Relaxed crystal structures

SrNi2BiSb (P21/m), relaxed in r2SCAN:
{"group": "P2_1/m", "cell": {"a": 4.597, "b": 4.568, "c": 10.307, "beta": 90.74}, "sites": [["Sr", "2e", 0.2476, 0.25, 0.2332], ["Ni", "2e", 0.2517, 0.25, 0.6355], ["Ni", "2e", 0.7776, 0.25, 0.0001], ["Bi", "2e", 0.7497, 0.25, 0.5005], ["Sb", "2e", 0.2644, 0.25, 0.8807]]}

La2Ni4ZnSb3 (P-4m2), relaxed in r2SCAN:
{"group": "P-4m2", "cell": {"a": 4.38, "c": 10.076}, "sites": [["La", "2g", 0, 0.5, 0.2453], ["Ni", "1a", 0, 0, 0], ["Ni", "1b", 0.5, 0.5, 0], ["Ni", "2g", 0, 0.5, 0.6203], ["Zn", "1c", 0.5, 0.5, 0.5], ["Sb", "1d", 0, 0, 0.5], ["Sb", "2g", 0, 0.5, 0.87]]}

Ni5Ga2Sb (I4/mmm), relaxed in r2SCAN:
{"group": "I4/mmm", "cell": {"a": 3.746, "c": 14.005}, "sites": [["Ni", "2a", 0, 0, 0], ["Ni", "8g", 0, 0.5, 0.1317], ["Ga", "4e", 0, 0, 0.2448], ["Sb", "2b", 0, 0, 0.5]]}

Sm3Ni3Sb4 (I-43d), relaxed in r2SCAN:
{"group": "I-43d", "cell": {"a": 9.56}, "sites": [["Sm", "12a", 0.375, 0, 0.25], ["Ni", "12b", 0.875, 0, 0.25], ["Sb", "16c", 0.0711, 0.0711, 0.0711]]}

NiCuSb2 (Pmma), relaxed in r2SCAN:
{"group": "Pmma", "cell": {"a": 5.103, "b": 4.046, "c": 7.069}, "sites": [["Ni", "2a", 0, 0, 0], ["Cu", "2d", 0, 0.5, 0.5], ["Sb", "2e", 0.25, 0, 0.3196], ["Sb", "2f", 0.25, 0.5, 0.845]]}

NiCuSnSb (Pmma), relaxed in r2SCAN:
{"group": "Pmma", "cell": {"a": 5.074, "b": 4.033, "c": 7.024}, "sites": [["Ni", "2a", 0, 0, 0], ["Cu", "2d", 0, 0.5, 0.5], ["Sb", "2e", 0.25, 0, 0.3155], ["Sn", "2f", 0.25, 0.5, 0.845]]}
